Relaxed structures from a DFT study of the reaction CoCp(CO)2 → Co(C5H5)(CO)* + CO* (dissociative adsorption) on bare Ru(0001)

They can include metastable forms and reference structures, such as a clean host or a free molecule. Learned potentials proposed many of the starting structures, and made any amorphous part.

A slab (C7CoH5O2Ru64), relaxed in r2SCAN+rVV10 with the first 32 atoms held:
79
Lattice="10.788 0 0 -5.394 9.3427 0 0 0 25" pbc="T T F"
Ru 0 1.557 6
Ru 2.697 1.557 6
Ru 5.394 1.557 6
Ru 8.091 1.557 6
Ru -1.348 3.893 6
Ru 1.349 3.893 6
Ru 4.046 3.893 6
Ru 6.743 3.893 6
Ru -2.697 6.229 6
Ru 0 6.229 6
Ru 2.697 6.229 6
Ru 5.394 6.229 6
Ru -4.045 8.564 6
Ru -1.348 8.564 6
Ru 1.349 8.564 6
Ru 4.046 8.564 6
Ru 1.349 0.779 8.126
Ru 4.045 0.779 8.126
Ru 6.743 0.779 8.126
Ru 9.44 0.779 8.126
Ru 0 3.114 8.126
Ru 2.697 3.114 8.126
Ru 5.394 3.114 8.126
Ru 8.091 3.114 8.126
Ru -1.348 5.45 8.126
Ru 1.349 5.45 8.126
Ru 4.046 5.45 8.126
Ru 6.743 5.45 8.126
Ru -2.697 7.786 8.126
Ru 0 7.786 8.126
Ru 2.697 7.786 8.126
Ru 5.394 7.786 8.126
Ru 2.693 1.544 10.249
Ru 5.392 1.56 10.248
Ru 8.09 1.551 10.243
Ru 4.042 3.891 10.237
Ru -2.705 6.228 10.223
Ru 2.698 6.234 10.226
Ru 5.407 6.226 10.235
Ru 1.342 8.564 10.24
Ru 0 1.555 10.255
Ru -1.339 3.9 10.258
Ru 1.342 3.9 10.26
Ru 6.736 3.899 10.251
Ru -0.002 6.22 10.255
Ru -4.048 8.57 10.267
Ru -1.355 8.562 10.261
Ru 4.044 8.571 10.251
Ru 1.345 0.764 12.301
Ru 4.057 0.758 12.292
Ru 6.736 0.778 12.289
Ru 9.437 0.788 12.292
Ru -0.045 3.075 12.329
Ru 2.707 3.068 12.325
Ru 5.422 3.112 12.291
Ru 8.072 3.101 12.295
Ru 6.755 5.435 12.29
Ru 4.073 5.475 12.331
Ru -2.693 7.789 12.301
Ru -0.015 7.818 12.307
Ru 2.695 7.821 12.309
Ru 5.384 7.774 12.308
Ru -1.362 5.441 12.366
Ru 1.338 5.475 12.508
C 2.834 4.712 13.922
C -0.048 4.978 13.901
O 2.826 3.59 14.449
Co 2.933 6.466 14.365
H 2.678 9.256 15.032
O -0.167 4.756 15.056
H 5.069 8.053 15.363
C 2.838 8.262 15.422
C 4.106 7.629 15.611
H 0.762 7.528 15.819
C 1.827 7.361 15.866
C 3.872 6.346 16.185
C 2.466 6.183 16.345
H 4.627 5.608 16.409
H 1.963 5.296 16.699

A slab (C7CoH5O2Ru64), relaxed in r2SCAN+rVV10 with the first 32 atoms held:
79
Lattice="10.788 0 0 -5.394 9.3427 0 0 0 25" pbc="T T F"
Ru 0 1.557 6
Ru 2.697 1.557 6
Ru 5.394 1.557 6
Ru 8.091 1.557 6
Ru -1.348 3.893 6
Ru 1.349 3.893 6
Ru 4.046 3.893 6
Ru 6.743 3.893 6
Ru -2.697 6.229 6
Ru 0 6.229 6
Ru 2.697 6.229 6
Ru 5.394 6.229 6
Ru -4.045 8.564 6
Ru -1.348 8.564 6
Ru 1.349 8.564 6
Ru 4.046 8.564 6
Ru 1.349 0.779 8.126
Ru 4.045 0.779 8.126
Ru 6.743 0.779 8.126
Ru 9.44 0.779 8.126
Ru 0 3.114 8.126
Ru 2.697 3.114 8.126
Ru 5.394 3.114 8.126
Ru 8.091 3.114 8.126
Ru -1.348 5.45 8.126
Ru 1.349 5.45 8.126
Ru 4.046 5.45 8.126
Ru 6.743 5.45 8.126
Ru -2.697 7.786 8.126
Ru 0 7.786 8.126
Ru 2.697 7.786 8.126
Ru 5.394 7.786 8.126
Ru 0 1.543 10.233
Ru 1.341 3.893 10.245
Ru -2.704 6.226 10.228
Ru -0.005 6.233 10.24
Ru 2.701 6.229 10.238
Ru -4.055 8.571 10.229
Ru -1.349 8.574 10.246
Ru 2.697 1.552 10.254
Ru 5.39 1.56 10.257
Ru 8.088 1.563 10.258
Ru -1.342 3.898 10.255
Ru 4.038 3.899 10.256
Ru 6.742 3.898 10.268
Ru 5.399 6.228 10.251
Ru 1.349 8.571 10.258
Ru 4.043 8.564 10.264
Ru 1.335 0.796 12.288
Ru 4.047 0.809 12.302
Ru 6.752 0.8 12.302
Ru 9.433 0.774 12.291
Ru 0.001 3.123 12.306
Ru 2.696 3.115 12.308
Ru 5.386 3.117 12.302
Ru 8.086 3.124 12.312
Ru 6.736 5.43 12.303
Ru 4.045 5.459 12.302
Ru 0.003 7.836 12.321
Ru 2.727 7.805 12.289
Ru 5.367 7.793 12.296
Ru -1.367 5.409 12.363
Ru 1.38 5.416 12.37
Ru -2.738 7.802 12.417
C 0.09 6.149 13.879
C -2.863 7.766 14.284
Co -0.022 4.426 14.396
O 0.107 7.286 14.397
H -0.104 1.626 15.07
O -2.927 7.73 15.436
C -0.095 2.633 15.461
H 8.52 3.159 15.549
H 2.086 3.064 15.697
C -1.241 3.439 15.732
C 1.062 3.387 15.813
C 0.63 4.645 16.325
C -0.793 4.679 16.275
H -1.418 5.517 16.542
H 1.27 5.454 16.641

A slab (C7CoH5O2Ru64), relaxed in r2SCAN+rVV10 with the first 32 atoms held:
79
Lattice="10.788 0 0 -5.394 9.3427 0 0 0 25" pbc="T T F"
Ru 0 1.557 6
Ru 2.697 1.557 6
Ru 5.394 1.557 6
Ru 8.091 1.557 6
Ru -1.348 3.893 6
Ru 1.349 3.893 6
Ru 4.046 3.893 6
Ru 6.743 3.893 6
Ru -2.697 6.229 6
Ru 0 6.229 6
Ru 2.697 6.229 6
Ru 5.394 6.229 6
Ru -4.045 8.564 6
Ru -1.348 8.564 6
Ru 1.349 8.564 6
Ru 4.046 8.564 6
Ru 1.349 0.779 8.126
Ru 4.045 0.779 8.126
Ru 6.743 0.779 8.126
Ru 9.44 0.779 8.126
Ru 0 3.114 8.126
Ru 2.697 3.114 8.126
Ru 5.394 3.114 8.126
Ru 8.091 3.114 8.126
Ru -1.348 5.45 8.126
Ru 1.349 5.45 8.126
Ru 4.046 5.45 8.126
Ru 6.743 5.45 8.126
Ru -2.697 7.786 8.126
Ru 0 7.786 8.126
Ru 2.697 7.786 8.126
Ru 5.394 7.786 8.126
Ru -0.002 1.54 10.221
Ru 5.391 1.557 10.244
Ru -1.35 3.897 10.248
Ru 1.336 3.89 10.235
Ru -2.703 6.227 10.246
Ru -0.007 6.23 10.241
Ru 2.705 6.236 10.231
Ru 2.699 1.559 10.257
Ru 8.088 1.554 10.257
Ru 4.038 3.894 10.253
Ru 6.752 3.9 10.253
Ru 5.398 6.227 10.252
Ru -4.045 8.558 10.258
Ru -1.35 8.563 10.269
Ru 1.35 8.574 10.256
Ru 4.04 8.567 10.259
Ru 1.352 0.771 12.286
Ru 4.034 0.795 12.301
Ru 6.745 0.808 12.298
Ru 9.445 0.782 12.29
Ru -0.019 3.125 12.303
Ru 2.683 3.129 12.311
Ru 5.395 3.124 12.298
Ru 8.073 3.085 12.305
Ru 1.383 5.429 12.339
Ru 4.054 5.456 12.292
Ru 0.019 7.842 12.33
Ru 2.727 7.802 12.289
Ru 5.366 7.804 12.302
Ru 6.695 5.428 12.371
Ru -2.727 7.853 12.354
Ru -1.337 5.42 12.489
C -2.734 6.166 13.775
C 0.154 6.14 13.896
Co 0.201 4.391 14.396
O 0.161 7.274 14.415
O -2.875 6.389 14.938
H -0.148 1.626 15.092
C 0.027 2.619 15.477
H 2.261 2.772 15.471
C 1.303 3.223 15.689
H 8.749 3.422 15.787
C -0.971 3.558 15.868
C 1.089 4.523 16.237
C -0.314 4.728 16.349
H 1.857 5.245 16.47
H -0.805 5.635 16.667

A slab (C7CoH5O2Ru64), relaxed in r2SCAN+rVV10 with the first 32 atoms held:
79
Lattice="10.788 0 0 -5.394 9.3427 0 0 0 25" pbc="T T F"
Ru 0 1.557 6
Ru 2.697 1.557 6
Ru 5.394 1.557 6
Ru 8.091 1.557 6
Ru -1.348 3.893 6
Ru 1.349 3.893 6
Ru 4.046 3.893 6
Ru 6.743 3.893 6
Ru -2.697 6.229 6
Ru 0 6.229 6
Ru 2.697 6.229 6
Ru 5.394 6.229 6
Ru -4.045 8.564 6
Ru -1.348 8.564 6
Ru 1.349 8.564 6
Ru 4.046 8.564 6
Ru 1.349 0.779 8.126
Ru 4.045 0.779 8.126
Ru 6.743 0.779 8.126
Ru 9.44 0.779 8.126
Ru 0 3.114 8.126
Ru 2.697 3.114 8.126
Ru 5.394 3.114 8.126
Ru 8.091 3.114 8.126
Ru -1.348 5.45 8.126
Ru 1.349 5.45 8.126
Ru 4.046 5.45 8.126
Ru 6.743 5.45 8.126
Ru -2.697 7.786 8.126
Ru 0 7.786 8.126
Ru 2.697 7.786 8.126
Ru 5.394 7.786 8.126
Ru -1.351 3.884 10.231
Ru 4.042 3.895 10.244
Ru -2.698 6.24 10.236
Ru 0 6.235 10.241
Ru -4.062 8.574 10.22
Ru -1.349 8.56 10.248
Ru 1.345 8.57 10.246
Ru 5.393 1.545 10.255
Ru 0 1.559 10.259
Ru 2.691 1.562 10.257
Ru 8.084 1.554 10.253
Ru 1.354 3.886 10.255
Ru 6.744 3.897 10.253
Ru 2.692 6.23 10.268
Ru 5.39 6.226 10.256
Ru 4.036 8.568 10.259
Ru 1.34 0.773 12.29
Ru 4.024 0.808 12.304
Ru 9.468 0.794 12.302
Ru -0.004 3.08 12.288
Ru 2.716 3.098 12.298
Ru 5.394 3.109 12.299
Ru 8.084 3.104 12.292
Ru -1.391 5.431 12.337
Ru 1.38 5.405 12.329
Ru 4.056 5.452 12.301
Ru 6.754 5.453 12.31
Ru -2.686 7.795 12.305
Ru 5.378 7.789 12.285
Ru 6.741 0.832 12.371
Ru 2.765 7.777 12.351
Ru -0.039 7.791 12.49
C 1.308 8.623 13.773
C -0.159 6.138 13.894
O 0.819 5.562 14.414
Co -1.696 6.971 14.396
O 1.567 8.642 14.937
H -3.883 8.685 15.106
H 6.649 6.026 15.467
C -3.122 8.021 15.486
C -3.261 6.614 15.69
H 4.026 0.033 15.808
C -1.803 8.39 15.881
C -2.035 6.124 16.232
C -1.137 7.222 16.354
H -1.81 5.093 16.455
H -0.108 7.173 16.672

A slab (C7CoH5O2Ru64), relaxed in r2SCAN+rVV10 with the first 32 atoms held:
79
Lattice="10.788 0 0 -5.394 9.3427 0 0 0 25" pbc="T T F"
Ru 0 1.557 6
Ru 2.697 1.557 6
Ru 5.394 1.557 6
Ru 8.091 1.557 6
Ru -1.348 3.893 6
Ru 1.348 3.893 6
Ru 4.045 3.893 6
Ru 6.743 3.893 6
Ru -2.697 6.228 6
Ru 0 6.228 6
Ru 2.697 6.228 6
Ru 5.394 6.228 6
Ru -4.045 8.564 6
Ru -1.348 8.564 6
Ru 1.348 8.564 6
Ru 4.045 8.564 6
Ru 1.348 0.779 8.126
Ru 4.045 0.779 8.126
Ru 6.743 0.779 8.126
Ru 9.44 0.779 8.126
Ru 0 3.114 8.126
Ru 2.697 3.114 8.126
Ru 5.394 3.114 8.126
Ru 8.091 3.114 8.126
Ru -1.348 5.45 8.126
Ru 1.348 5.45 8.126
Ru 4.045 5.45 8.126
Ru 6.743 5.45 8.126
Ru -2.697 7.786 8.126
Ru 0 7.786 8.126
Ru 2.697 7.786 8.126
Ru 5.394 7.786 8.126
Ru 0.001 1.553 10.248
Ru 6.738 3.891 10.247
Ru -2.692 6.235 10.24
Ru -0.002 6.236 10.23
Ru 5.379 6.235 10.247
Ru -1.358 8.563 10.238
Ru 1.352 8.568 10.237
Ru 2.695 1.56 10.254
Ru 5.395 1.551 10.251
Ru 8.078 1.558 10.254
Ru -1.35 3.892 10.258
Ru 1.352 3.896 10.252
Ru 4.048 3.895 10.252
Ru 2.691 6.233 10.259
Ru -4.049 8.561 10.258
Ru 4.044 8.56 10.273
Ru 1.351 0.764 12.295
Ru 4.026 0.798 12.297
Ru 6.744 0.797 12.302
Ru 9.433 0.775 12.306
Ru 0.03 3.092 12.308
Ru 2.705 3.12 12.292
Ru 5.373 3.086 12.299
Ru 1.356 5.438 12.301
Ru 4.021 5.449 12.298
Ru 6.704 5.474 12.319
Ru -2.708 7.823 12.295
Ru 2.712 7.788 12.304
Ru 5.388 7.803 12.297
Ru 8.092 3.077 12.359
Ru -1.324 5.413 12.353
Ru -0.002 7.792 12.441
C -2.637 4.726 13.919
C -0.037 7.711 14.303
Co -1.186 3.767 14.359
O 7.175 5.281 14.444
H 1.252 2.34 14.989
C 0.381 2.837 15.39
H 9.665 1.183 15.523
O -0.06 7.642 15.457
H 1.066 4.955 15.622
C -0.871 2.219 15.695
C 0.291 4.213 15.749
C -1.723 3.211 16.257
C -1.006 4.443 16.287
H 8.038 3.068 16.558
H -1.391 5.397 16.612
